Relaxed structures from a DFT study of Re on Mo's site beside O on S's site in free-standing monolayer 2H-MoS2

They can include metastable forms and reference structures, such as a clean host or a free molecule. Learned potentials proposed many of the starting structures, and made any amorphous part.

A slab (Mo35OReS71, charge -2, net moment 1 μB), relaxed in r2SCAN+rVV10:
108
Lattice="19.0338 0 0 -9.5169 16.4837 0 0 0 19" pbc="T T F"
S -0.003 1.875 7.833
S 6.339 1.837 8.04
S 12.688 1.837 8.04
S 3.167 1.854 7.99
S 15.86 1.854 7.99
S -1.604 4.599 7.99
S 1.597 4.599 7.99
S 4.762 4.588 8.038
S 14.266 4.588 8.037
S -3.179 7.334 8.04
S -0.003 7.345 8.023
S 3.172 7.334 8.04
S -1.59 10.081 8.046
S 1.584 10.081 8.046
S -6.341 12.806 8.03
S -3.175 12.823 8.047
S -0.003 12.826 8.046
S 3.169 12.823 8.047
S 6.334 12.806 8.029
S 9.514 12.785 8.035
S -7.984 15.551 8.022
S -4.771 15.567 8.022
S -1.592 15.573 8.045
S 1.586 15.573 8.045
S 4.765 15.567 8.022
S 7.978 15.551 8.023
S 9.514 1.836 8.053
S 7.93 4.58 8.058
S 11.098 4.58 8.058
S 6.343 7.327 8.06
S 9.514 7.323 8.065
S 12.685 7.327 8.06
S -4.76 10.071 8.054
S 4.753 10.071 8.054
S 7.922 10.062 8.062
S 11.105 10.062 8.062
Mo 3.14 0.023 9.54
Mo 15.887 0.023 9.54
Re -0.003 0.174 9.461
Mo -1.524 2.738 9.488
Mo 1.517 2.738 9.488
Mo -0.003 5.489 9.547
Mo 6.325 0.007 9.585
Mo 9.514 0.004 9.599
Mo 12.702 0.007 9.585
Mo 4.737 2.75 9.577
Mo 7.92 2.745 9.603
Mo 11.107 2.745 9.603
Mo 14.291 2.75 9.577
Mo -3.166 5.493 9.578
Mo 3.16 5.493 9.578
Mo 6.338 5.492 9.605
Mo 9.514 5.493 9.614
Mo 12.69 5.492 9.604
Mo -4.754 8.239 9.605
Mo -1.59 8.241 9.589
Mo 1.584 8.241 9.589
Mo 4.747 8.239 9.605
Mo 7.927 8.236 9.615
Mo 11.1 8.236 9.615
Mo -6.339 10.996 9.605
Mo -3.174 10.992 9.601
Mo -0.003 10.996 9.598
Mo 3.168 10.992 9.601
Mo 6.332 10.996 9.605
Mo 9.514 10.978 9.608
Mo -4.778 13.739 9.586
Mo -1.589 13.741 9.597
Mo 1.583 13.741 9.597
Mo 4.771 13.739 9.586
Mo 7.927 13.685 9.58
Mo 11.1 13.685 9.58
O -0.004 1.88 10.57
S -8.03 15.639 11.038
S 8.024 15.639 11.038
S 3.085 1.845 11.088
S 6.313 1.831 11.139
S 12.715 1.831 11.139
S 15.942 1.845 11.088
S -1.557 4.526 11.092
S 1.551 4.526 11.092
S 4.732 4.57 11.138
S 14.295 4.57 11.138
S -3.161 7.312 11.145
S -0.003 7.303 11.125
S 3.155 7.312 11.145
S -1.586 10.071 11.147
S 1.58 10.071 11.147
S -3.184 12.833 11.143
S -0.003 12.827 11.149
S 3.178 12.833 11.142
S 9.514 12.82 11.146
S -4.811 15.59 11.117
S -1.604 15.576 11.143
S 1.598 15.576 11.143
S 4.805 15.59 11.117
S 9.514 1.831 11.153
S 7.92 4.572 11.159
S 11.107 4.572 11.159
S 6.332 7.32 11.16
S 9.514 7.322 11.167
S 12.695 7.32 11.16
S -4.755 10.074 11.156
S 4.748 10.074 11.156
S 7.92 10.073 11.16
S 11.108 10.073 11.16
S -6.349 12.833 11.152
S 6.342 12.833 11.152

A slab (Mo35OReS71, charge -2, net moment 1 μB), relaxed in r2SCAN+rVV10:
108
Lattice="19.0338 0 0 -9.5169 16.4837 0 0 0 19" pbc="T T F"
S -0.002 1.827 7.844
S 3.177 1.85 7.984
S 6.345 1.836 8.035
S 9.515 1.836 8.046
S 12.685 1.836 8.034
S 15.852 1.85 7.983
S -1.601 4.581 7.985
S 1.597 4.581 7.985
S 4.765 4.587 8.03
S 7.931 4.58 8.049
S 11.098 4.58 8.049
S 14.265 4.587 8.029
S -3.177 7.328 8.031
S -0.002 7.336 8.015
S 3.173 7.328 8.031
S 6.345 7.327 8.05
S 12.684 7.327 8.05
S -4.76 10.071 8.044
S -1.589 10.076 8.037
S 1.585 10.076 8.037
S 4.756 10.071 8.044
S -6.345 12.814 8.029
S -3.172 12.819 8.039
S -0.002 12.822 8.038
S 3.168 12.819 8.039
S 6.341 12.815 8.029
S 9.515 12.799 8.024
S -7.956 15.563 8.009
S -4.757 15.566 8.015
S -1.586 15.57 8.038
S 1.582 15.57 8.038
S 4.753 15.566 8.015
S 7.953 15.563 8.009
S 9.515 7.325 8.054
S 7.925 10.067 8.051
S 11.104 10.067 8.051
Mo 3.162 0.025 9.538
Mo 15.868 0.025 9.537
Re -0.002 0.091 9.47
Mo -1.538 2.721 9.482
Mo 1.534 2.721 9.482
Mo -0.002 5.478 9.538
Mo 6.335 0.001 9.579
Mo 9.515 0.002 9.592
Mo 12.695 0.002 9.579
Mo 7.924 2.747 9.595
Mo 11.106 2.747 9.595
Mo 4.741 2.751 9.571
Mo 14.289 2.751 9.57
Mo -3.165 5.487 9.569
Mo 3.161 5.487 9.569
Mo 6.34 5.493 9.595
Mo 9.515 5.494 9.604
Mo 12.69 5.493 9.595
Mo -4.755 8.238 9.594
Mo -1.587 8.236 9.579
Mo 1.583 8.236 9.579
Mo 4.751 8.238 9.595
Mo 7.929 8.239 9.604
Mo 11.101 8.239 9.604
Mo -6.342 10.995 9.594
Mo -3.173 10.989 9.591
Mo -0.002 10.99 9.588
Mo 3.169 10.989 9.591
Mo 6.338 10.995 9.594
Mo 9.515 10.988 9.594
Mo -4.768 13.74 9.578
Mo -1.587 13.738 9.589
Mo 1.583 13.738 9.588
Mo 4.764 13.741 9.578
Mo 7.937 13.72 9.569
Mo 11.092 13.72 9.569
O -0.002 1.826 10.532
S -8.001 15.64 11.049
S 7.997 15.64 11.049
S 3.097 1.843 11.086
S 6.319 1.831 11.131
S 9.515 1.831 11.145
S 12.711 1.831 11.131
S 15.933 1.843 11.086
S -1.555 4.513 11.081
S 1.551 4.513 11.081
S 4.735 4.572 11.129
S 11.108 4.575 11.15
S 14.294 4.572 11.128
S -3.16 7.308 11.133
S -0.002 7.296 11.113
S 3.156 7.308 11.133
S 6.336 7.322 11.149
S 12.694 7.322 11.149
S -4.756 10.074 11.144
S -1.586 10.065 11.136
S 1.582 10.065 11.136
S 4.752 10.074 11.144
S 7.925 10.078 11.147
S 11.105 10.078 11.147
S -6.354 12.839 11.133
S -3.18 12.827 11.134
S -0.002 12.822 11.14
S 3.176 12.828 11.134
S 6.35 12.839 11.133
S 9.515 12.834 11.133
S -4.794 15.586 11.112
S -1.598 15.572 11.137
S 1.594 15.572 11.136
S 4.79 15.586 11.112
S 7.922 4.575 11.15
S 9.515 7.325 11.156

A slab (Mo35OReS71, charge -2, net moment 3 μB), relaxed in r2SCAN+rVV10:
108
Lattice="19.0338 0 0 -9.5169 16.4837 0 0 0 19" pbc="T T F"
S -0.002 1.895 7.825
S 3.167 1.848 7.995
S 6.337 1.832 8.046
S 12.692 1.832 8.047
S 15.862 1.848 7.996
S -1.601 4.595 8.002
S 1.597 4.596 8
S 4.761 4.586 8.042
S 14.268 4.585 8.043
S -0.003 7.345 8.033
S 3.173 7.332 8.05
S -6.348 12.804 8.036
S 6.343 12.804 8.036
S 9.514 12.782 8.046
S -7.99 15.553 8.023
S -4.772 15.56 8.023
S -1.591 15.569 8.05
S 1.587 15.569 8.05
S 4.768 15.561 8.024
S 7.986 15.554 8.023
S 9.515 1.832 8.059
S 7.929 4.578 8.064
S 11.1 4.578 8.065
S -3.178 7.331 8.05
S 6.343 7.324 8.066
S 9.514 7.319 8.072
S 12.686 7.324 8.066
S -4.763 10.07 8.062
S -1.591 10.08 8.054
S 1.586 10.08 8.054
S 4.758 10.07 8.062
S 7.927 10.057 8.066
S 11.102 10.057 8.065
S -3.179 12.82 8.053
S -0.002 12.823 8.054
S 3.174 12.82 8.053
Mo 3.145 0.014 9.544
Mo 15.885 0.015 9.545
Re -0.002 0.197 9.462
Mo -1.524 2.734 9.5
Mo 1.52 2.735 9.498
Mo 7.919 2.743 9.608
Mo 11.11 2.744 9.609
Mo 14.297 2.75 9.583
Mo 4.732 2.75 9.581
Mo -3.166 5.486 9.588
Mo -0.002 5.49 9.557
Mo 3.162 5.486 9.587
Mo 6.335 5.49 9.611
Mo 9.514 5.486 9.621
Mo 12.693 5.49 9.612
Mo -4.758 8.239 9.614
Mo -1.588 8.243 9.598
Mo 1.583 8.243 9.598
Mo 4.754 8.239 9.613
Mo 7.926 8.233 9.623
Mo 11.103 8.233 9.623
Mo -3.177 10.991 9.609
Mo -0.002 10.991 9.606
Mo 3.171 10.991 9.609
Mo 6.342 10.989 9.613
Mo 9.515 10.97 9.615
Mo 12.687 10.988 9.613
Mo -4.778 13.739 9.592
Mo -1.593 13.74 9.602
Mo 1.588 13.74 9.603
Mo 4.774 13.738 9.593
Mo 7.933 13.695 9.585
Mo 11.096 13.696 9.585
Mo -3.195 16.48 9.59
Mo -0.003 16.482 9.604
Mo 3.19 16.48 9.591
O -0.002 1.896 10.609
S -8.034 15.649 11.049
S 8.032 15.649 11.048
S 3.088 1.836 11.094
S 6.31 1.826 11.143
S 12.718 1.826 11.143
S 15.941 1.835 11.096
S -1.555 4.524 11.102
S 1.551 4.524 11.102
S 4.733 4.565 11.147
S 14.296 4.565 11.147
S -0.002 7.304 11.135
S 9.514 12.818 11.15
S -4.811 15.584 11.125
S -1.604 15.573 11.149
S 1.599 15.573 11.15
S 4.807 15.584 11.125
S 9.514 1.826 11.157
S 7.919 4.568 11.166
S 11.109 4.568 11.166
S -3.162 7.31 11.152
S 3.157 7.31 11.152
S 6.333 7.317 11.17
S 9.514 7.317 11.175
S 12.696 7.317 11.17
S -4.758 10.074 11.165
S -1.588 10.072 11.156
S 1.582 10.071 11.156
S 4.753 10.073 11.165
S 7.924 10.068 11.171
S 11.104 10.068 11.172
S -6.354 12.833 11.161
S -3.187 12.832 11.151
S -0.002 12.827 11.154
S 3.182 12.831 11.151
S 6.349 12.833 11.161

A slab (Mo35OReS71, charge +1), relaxed in HSE06:
108
Lattice="18.902 0 0 -9.451 16.3696 0 0 0 19" pbc="T T F"
S 0 1.807 7.857
S 3.151 1.838 7.984
S 6.3 1.829 8.027
S 9.451 1.827 8.038
S 12.602 1.829 8.027
S 15.751 1.839 7.984
S -1.585 4.535 7.99
S 1.585 4.535 7.99
S 4.733 4.555 8.023
S 7.878 4.553 8.041
S 11.024 4.553 8.041
S 14.169 4.555 8.023
S -3.154 7.272 8.03
S 0 7.277 8.015
S 3.154 7.272 8.03
S 6.304 7.279 8.042
S 9.451 7.279 8.047
S 12.598 7.279 8.042
S -4.731 10.005 8.04
S -1.578 10.005 8.034
S 1.578 10.005 8.034
S 4.731 10.005 8.04
S 7.878 10.004 8.041
S 11.024 10.004 8.041
S -6.309 12.737 8.028
S -3.153 12.735 8.033
S 0 12.736 8.035
S 3.153 12.735 8.033
S 6.31 12.737 8.028
S 9.451 12.726 8.02
S -7.901 15.466 7.992
S -4.726 15.464 8.011
S -1.576 15.467 8.033
S 1.576 15.467 8.033
S 4.726 15.464 8.011
S 7.901 15.466 7.992
Mo 3.127 0.017 9.535
Mo 15.775 0.017 9.535
Re 0 0.075 9.478
Mo -1.513 2.686 9.49
Mo 1.513 2.686 9.49
Mo 0 5.433 9.539
Mo 6.288 0.01 9.572
Mo 9.451 0.008 9.582
Mo 12.614 0.01 9.571
Mo 4.708 2.734 9.564
Mo 7.871 2.733 9.585
Mo 11.031 2.733 9.585
Mo 14.194 2.734 9.564
Mo 3.143 5.437 9.565
Mo 15.759 5.437 9.564
Mo 6.298 5.458 9.586
Mo 9.451 5.46 9.594
Mo 12.604 5.458 9.586
Mo -4.725 8.182 9.586
Mo -1.574 8.175 9.573
Mo 1.574 8.175 9.573
Mo 4.725 8.182 9.586
Mo 7.876 8.189 9.594
Mo 11.026 8.189 9.594
Mo -6.308 10.924 9.586
Mo -3.154 10.916 9.583
Mo 0 10.913 9.581
Mo 3.154 10.916 9.583
Mo 6.308 10.924 9.586
Mo 9.451 10.922 9.586
Mo -1.579 13.648 9.58
Mo 1.579 13.648 9.58
Mo -4.737 13.654 9.571
Mo 4.737 13.654 9.571
Mo 7.892 13.666 9.563
Mo 11.01 13.666 9.563
O 0 1.794 10.557
S 3.083 1.828 11.083
S 6.278 1.825 11.122
S 9.451 1.823 11.132
S 12.624 1.824 11.122
S 15.819 1.828 11.083
S -1.543 4.478 11.08
S 1.543 4.477 11.08
S 4.71 4.54 11.123
S 7.871 4.547 11.138
S 11.032 4.547 11.138
S 14.192 4.54 11.123
S 0 7.243 11.108
S -3.14 7.255 11.122
S 3.14 7.255 11.122
S 6.296 7.275 11.138
S 9.451 7.279 11.143
S 12.606 7.275 11.138
S -4.728 10.008 11.132
S -1.575 9.997 11.125
S 1.575 9.997 11.125
S 4.728 10.008 11.132
S 7.877 10.014 11.138
S 11.025 10.014 11.138
S -3.161 12.743 11.124
S 0 12.737 11.127
S 3.161 12.743 11.124
S -6.318 12.761 11.121
S 6.318 12.761 11.121
S 9.451 12.756 11.123
S -7.933 15.539 11.066
S -4.757 15.482 11.106
S -1.585 15.47 11.124
S 1.586 15.47 11.124
S 4.758 15.482 11.106
S 7.933 15.539 11.066

A slab (Mo35OReS71, net moment 1 μB), relaxed in HSE06:
108
Lattice="18.902 0 0 -9.451 16.3696 0 0 0 19" pbc="T T F"
S 0 1.881 7.843
S 3.142 1.837 7.996
S 6.294 1.821 8.04
S 12.608 1.821 8.041
S 15.76 1.837 7.996
S -1.589 4.566 7.996
S 1.589 4.566 7.996
S 4.73 4.552 8.036
S 14.172 4.552 8.036
S -3.154 7.279 8.042
S 0 7.293 8.025
S 3.154 7.279 8.042
S -1.577 10.009 8.046
S 1.577 10.009 8.046
S -6.302 12.715 8.033
S -3.155 12.732 8.048
S 0 12.736 8.047
S 3.155 12.732 8.048
S 6.302 12.714 8.033
S 9.451 12.685 8.037
S -7.935 15.444 8.025
S 7.935 15.444 8.025
S -4.742 15.458 8.024
S -1.58 15.463 8.046
S 1.58 15.463 8.046
S 4.742 15.458 8.024
S 9.451 1.819 8.051
S 7.876 4.543 8.055
S 11.026 4.543 8.055
S 6.301 7.269 8.057
S 9.451 7.265 8.063
S 12.601 7.269 8.057
S -4.726 9.998 8.053
S 4.726 9.998 8.053
S 7.871 9.983 8.059
S 11.031 9.983 8.059
Mo 3.114 0.014 9.542
Mo 15.788 0.014 9.542
Re 0 0.19 9.472
Mo -1.512 2.725 9.497
Mo 1.512 2.725 9.497
Mo 0 5.454 9.549
Mo 6.279 0.002 9.582
Mo 9.451 0.001 9.594
Mo 12.623 0.002 9.582
Mo 4.701 2.731 9.574
Mo 7.868 2.723 9.597
Mo 11.034 2.723 9.597
Mo 14.201 2.731 9.574
Mo -3.144 5.449 9.577
Mo 3.144 5.449 9.577
Mo 6.295 5.448 9.599
Mo 9.451 5.446 9.607
Mo 12.607 5.448 9.599
Mo -4.721 8.178 9.6
Mo -1.574 8.183 9.586
Mo 1.574 8.183 9.586
Mo 4.721 8.178 9.6
Mo 7.873 8.171 9.609
Mo 11.029 8.172 9.609
Mo -6.296 10.91 9.6
Mo -3.153 10.913 9.596
Mo 0 10.916 9.594
Mo 3.153 10.913 9.596
Mo 6.296 10.91 9.6
Mo 9.451 10.889 9.603
Mo -4.744 13.645 9.584
Mo -1.579 13.645 9.593
Mo 1.579 13.645 9.593
Mo 4.744 13.645 9.584
Mo 7.89 13.59 9.578
Mo 11.012 13.59 9.578
O 0 1.884 10.588
S -7.974 15.526 11.043
S 7.974 15.526 11.044
S 3.069 1.826 11.087
S 6.27 1.816 11.131
S 9.451 1.814 11.143
S 12.632 1.816 11.131
S 15.833 1.826 11.087
S -1.545 4.503 11.093
S 1.545 4.503 11.093
S 4.705 4.535 11.134
S 7.868 4.535 11.15
S 11.034 4.535 11.15
S 14.197 4.535 11.134
S -3.138 7.26 11.137
S 0 7.256 11.122
S 3.138 7.26 11.137
S -4.721 10 11.148
S -1.574 10.001 11.139
S 1.574 10.001 11.139
S 4.721 10 11.148
S -6.308 12.739 11.144
S -3.162 12.742 11.135
S 0 12.738 11.14
S 3.162 12.742 11.135
S 6.308 12.739 11.144
S 9.451 12.715 11.141
S -4.777 15.479 11.113
S -1.59 15.466 11.135
S 1.591 15.466 11.135
S 4.777 15.479 11.113
S 6.292 7.263 11.152
S 9.451 7.264 11.157
S 12.61 7.264 11.152
S 7.869 9.993 11.152
S 11.033 9.993 11.152

A slab (Mo35OReS71, charge -1, net moment 2 μB), relaxed in HSE06:
108
Lattice="18.902 0 0 -9.451 16.3696 0 0 0 19" pbc="T T F"
S -0.012 1.878 7.843
S 3.142 1.836 8.006
S 6.299 1.816 8.048
S 12.598 1.824 8.044
S 15.742 1.84 7.999
S -1.593 4.57 7.996
S 1.586 4.556 8.005
S 4.729 4.55 8.043
S 14.167 4.559 8.039
S -3.154 7.284 8.044
S 0.002 7.292 8.029
S 3.153 7.279 8.046
S -1.572 10.007 8.049
S 1.578 10.007 8.05
S -6.291 12.722 8.033
S 3.149 12.728 8.05
S 6.295 12.719 8.041
S 9.448 12.712 8.044
S -4.71 15.445 8.017
S 7.868 15.432 7.998
S -1.57 15.457 8.049
S 1.573 15.459 8.048
S 4.716 15.455 8.024
S 9.448 1.821 8.057
S 7.873 4.548 8.061
S 11.02 4.55 8.059
S 6.3 7.275 8.061
S 9.449 7.275 8.066
S 12.598 7.278 8.06
S -4.721 10.002 8.056
S 4.725 10 8.057
S 7.875 9.997 8.062
S 11.032 9.997 8.062
S -3.144 12.727 8.052
S 0.003 12.731 8.051
S -7.955 15.485 8.059
Mo 3.181 0.005 9.548
Mo 15.757 0.01 9.543
Re 18.78 0.177 9.473
Mo -1.526 2.731 9.494
Mo 1.505 2.716 9.501
Mo 12.607 0 9.585
Mo 4.709 2.728 9.579
Mo 7.868 2.726 9.602
Mo 11.029 2.728 9.6
Mo 14.19 2.737 9.575
Mo -3.148 5.456 9.577
Mo -0.001 5.454 9.551
Mo 3.139 5.451 9.58
Mo 6.294 5.455 9.603
Mo 9.447 5.455 9.61
Mo 12.602 5.456 9.601
Mo -4.721 8.184 9.602
Mo -1.573 8.183 9.589
Mo 1.575 8.183 9.59
Mo 4.721 8.181 9.604
Mo 7.872 8.182 9.611
Mo 11.027 8.183 9.611
Mo -6.29 10.916 9.603
Mo -3.144 10.91 9.6
Mo 0.003 10.912 9.598
Mo 3.151 10.911 9.6
Mo 6.295 10.914 9.603
Mo 9.455 10.906 9.604
Mo -4.727 13.641 9.588
Mo -1.57 13.64 9.597
Mo 1.577 13.642 9.597
Mo 4.73 13.643 9.586
Mo 7.873 13.622 9.577
Mo 11.037 13.602 9.581
Mo -3.154 16.361 9.588
Mo 0.002 16.368 9.598
O -0.018 1.888 10.584
S -7.999 15.561 11.013
S 3.071 1.824 11.086
S 6.276 1.812 11.134
S 9.449 1.817 11.146
S 12.624 1.82 11.131
S 15.817 1.83 11.085
S -1.551 4.505 11.093
S 1.542 4.495 11.092
S 4.704 4.535 11.134
S 14.193 4.542 11.133
S -3.139 7.263 11.138
S 0 7.254 11.123
S 3.137 7.26 11.14
S -4.718 10.004 11.149
S -1.57 9.997 11.143
S 1.575 9.998 11.143
S -6.298 12.744 11.15
S -3.151 12.735 11.139
S 0.004 12.732 11.145
S 3.157 12.738 11.14
S 6.304 12.745 11.139
S 9.448 12.743 11.135
S -4.745 15.464 11.131
S -1.579 15.46 11.141
S 1.585 15.463 11.14
S 4.753 15.477 11.117
S 7.91 15.516 11.076
S 7.866 4.541 11.152
S 11.03 4.543 11.151
S 6.292 7.27 11.154
S 9.449 7.274 11.157
S 12.607 7.273 11.152
S 4.721 10.003 11.15
S 7.874 10.007 11.153
S 11.034 10.006 11.152

A slab (Mo35OReS71, charge +1), relaxed in rev-vdW-DF2:
108
Lattice="19.0201 0 0 -9.5101 16.4719 0 0 0 19" pbc="T T F"
S 0.001 1.814 7.837
S 3.174 1.847 7.966
S 6.34 1.837 8.008
S 9.51 1.836 8.018
S 12.679 1.837 8.006
S 15.847 1.847 7.964
S -1.595 4.561 7.97
S 1.595 4.561 7.971
S 4.763 4.58 8.004
S 7.927 4.579 8.021
S 11.092 4.579 8.02
S 14.257 4.58 8.003
S -3.174 7.314 8.01
S 0 7.319 7.995
S 3.174 7.314 8.011
S 6.343 7.321 8.022
S 9.51 7.321 8.026
S 12.676 7.322 8.021
S -4.761 10.065 8.021
S -1.588 10.065 8.015
S 1.588 10.064 8.014
S 4.761 10.065 8.02
S 7.927 10.063 8.021
S 11.093 10.063 8.021
S -6.35 12.814 8.01
S -3.174 12.812 8.014
S 0 12.813 8.016
S 3.174 12.812 8.013
S 6.35 12.814 8.008
S 9.51 12.801 8.002
S -7.95 15.559 7.975
S -4.756 15.558 7.993
S -1.586 15.561 8.014
S 1.586 15.561 8.013
S 4.756 15.558 7.991
S 7.951 15.559 7.974
Mo 3.148 0.015 9.536
Mo 15.872 0.016 9.535
Re 0 0.072 9.48
Mo -1.525 2.699 9.491
Mo 1.526 2.699 9.492
Mo 0 5.464 9.539
Mo 6.327 0.007 9.573
Mo 9.51 0.005 9.583
Mo 12.693 0.007 9.571
Mo 4.739 2.748 9.566
Mo 7.92 2.747 9.586
Mo 11.1 2.747 9.585
Mo 14.281 2.748 9.564
Mo 3.163 5.469 9.566
Mo 6.338 5.489 9.587
Mo 9.51 5.49 9.593
Mo 12.682 5.489 9.586
Mo 15.857 5.469 9.565
Mo -1.584 8.223 9.574
Mo 1.584 8.223 9.574
Mo 4.755 8.23 9.587
Mo 7.925 8.236 9.594
Mo 11.095 8.236 9.594
Mo 14.266 8.23 9.586
Mo -3.174 10.981 9.584
Mo 0 10.979 9.581
Mo 3.174 10.981 9.583
Mo 6.348 10.989 9.586
Mo 9.51 10.985 9.587
Mo 12.672 10.989 9.587
Mo -4.768 13.737 9.573
Mo -1.589 13.731 9.581
Mo 1.589 13.731 9.581
Mo 4.768 13.737 9.572
Mo 7.942 13.746 9.565
Mo 11.078 13.747 9.566
O 0 1.8 10.579
S 3.104 1.837 11.105
S 6.319 1.833 11.145
S 12.702 1.833 11.143
S 15.916 1.837 11.104
S -1.554 4.502 11.101
S 1.553 4.502 11.101
S 4.74 4.566 11.145
S 14.28 4.566 11.143
S -3.16 7.297 11.142
S 0 7.285 11.129
S 3.16 7.297 11.143
S -1.585 10.056 11.146
S 1.585 10.056 11.146
S -6.358 12.836 11.143
S -3.181 12.819 11.146
S 0 12.813 11.147
S 3.181 12.82 11.145
S 6.357 12.837 11.142
S 9.51 12.83 11.145
S -7.983 15.634 11.088
S -4.788 15.576 11.128
S -1.595 15.564 11.146
S 1.596 15.564 11.145
S 4.788 15.577 11.126
S 7.983 15.634 11.087
S 9.511 1.832 11.153
S 7.921 4.573 11.159
S 11.1 4.573 11.158
S 6.336 7.317 11.159
S 9.51 7.32 11.163
S 12.685 7.317 11.158
S -4.758 10.067 11.153
S 4.758 10.067 11.152
S 7.926 10.072 11.159
S 11.094 10.072 11.159

A slab (Mo35OReS71, net moment 1 μB), relaxed in rev-vdW-DF2:
108
Lattice="19.0201 0 0 -9.5101 16.4719 0 0 0 19" pbc="T T F"
S 0 1.821 7.836
S 3.175 1.848 7.966
S 6.341 1.836 8.012
S 9.51 1.835 8.022
S 12.679 1.836 8.012
S 15.845 1.848 7.966
S -1.597 4.57 7.97
S 1.597 4.57 7.97
S 4.763 4.583 8.007
S 7.927 4.578 8.025
S 11.093 4.578 8.025
S 14.257 4.583 8.007
S -3.173 7.32 8.011
S 0 7.327 7.996
S 3.173 7.32 8.011
S 6.343 7.321 8.025
S 9.51 7.32 8.03
S 12.677 7.321 8.025
S -4.758 10.065 8.022
S -1.587 10.067 8.016
S 1.587 10.067 8.016
S 4.758 10.065 8.022
S 7.924 10.061 8.026
S 11.096 10.061 8.026
S -6.344 12.81 8.01
S -3.17 12.811 8.017
S 0 12.814 8.017
S 3.17 12.811 8.017
S 6.344 12.81 8.01
S 9.51 12.795 8.003
S -7.949 15.556 7.984
S -4.754 15.557 7.995
S -1.585 15.56 8.016
S 1.585 15.56 8.016
S 4.754 15.557 7.995
S 7.949 15.556 7.984
Mo 3.158 0.023 9.536
Mo 15.862 0.023 9.536
Re 0 0.08 9.478
Mo -1.534 2.711 9.488
Mo 1.534 2.711 9.488
Mo 0 5.471 9.538
Mo 6.33 0.003 9.574
Mo 9.51 0.004 9.585
Mo 12.69 0.003 9.574
Mo 4.739 2.749 9.567
Mo 7.921 2.747 9.588
Mo 11.099 2.747 9.588
Mo 14.281 2.749 9.566
Mo -3.161 5.478 9.565
Mo 3.161 5.478 9.565
Mo 6.338 5.489 9.588
Mo 9.51 5.49 9.596
Mo 12.682 5.489 9.588
Mo -4.752 8.231 9.588
Mo -1.584 8.228 9.574
Mo 1.584 8.228 9.574
Mo 4.752 8.231 9.588
Mo 7.925 8.235 9.595
Mo 11.095 8.235 9.595
Mo -6.341 10.987 9.587
Mo -3.171 10.981 9.584
Mo 0 10.981 9.582
Mo 3.171 10.981 9.584
Mo 6.341 10.987 9.587
Mo 9.51 10.982 9.588
Mo -4.764 13.734 9.573
Mo -1.587 13.73 9.582
Mo 1.587 13.73 9.582
Mo 4.764 13.734 9.573
Mo 7.939 13.726 9.566
Mo 11.081 13.726 9.566
O 0 1.815 10.562
S 3.103 1.84 11.103
S 6.318 1.831 11.142
S 12.702 1.831 11.142
S 15.917 1.84 11.103
S -1.554 4.509 11.098
S 1.554 4.509 11.098
S 4.738 4.57 11.141
S 14.282 4.569 11.141
S -3.158 7.301 11.143
S 0 7.29 11.126
S 3.158 7.301 11.143
S -1.584 10.058 11.146
S 1.584 10.058 11.146
S -6.353 12.832 11.143
S -3.178 12.818 11.144
S 0 12.813 11.148
S 3.178 12.818 11.144
S 6.353 12.832 11.143
S 9.51 12.825 11.145
S -7.986 15.628 11.076
S -4.787 15.575 11.126
S -1.595 15.562 11.146
S 1.595 15.562 11.146
S 4.787 15.575 11.126
S 7.986 15.628 11.076
S 9.51 1.831 11.154
S 7.919 4.573 11.159
S 11.101 4.572 11.159
S 6.335 7.317 11.158
S 9.51 7.32 11.164
S 12.685 7.317 11.158
S -4.754 10.067 11.153
S 4.754 10.067 11.153
S 7.923 10.07 11.157
S 11.097 10.07 11.157
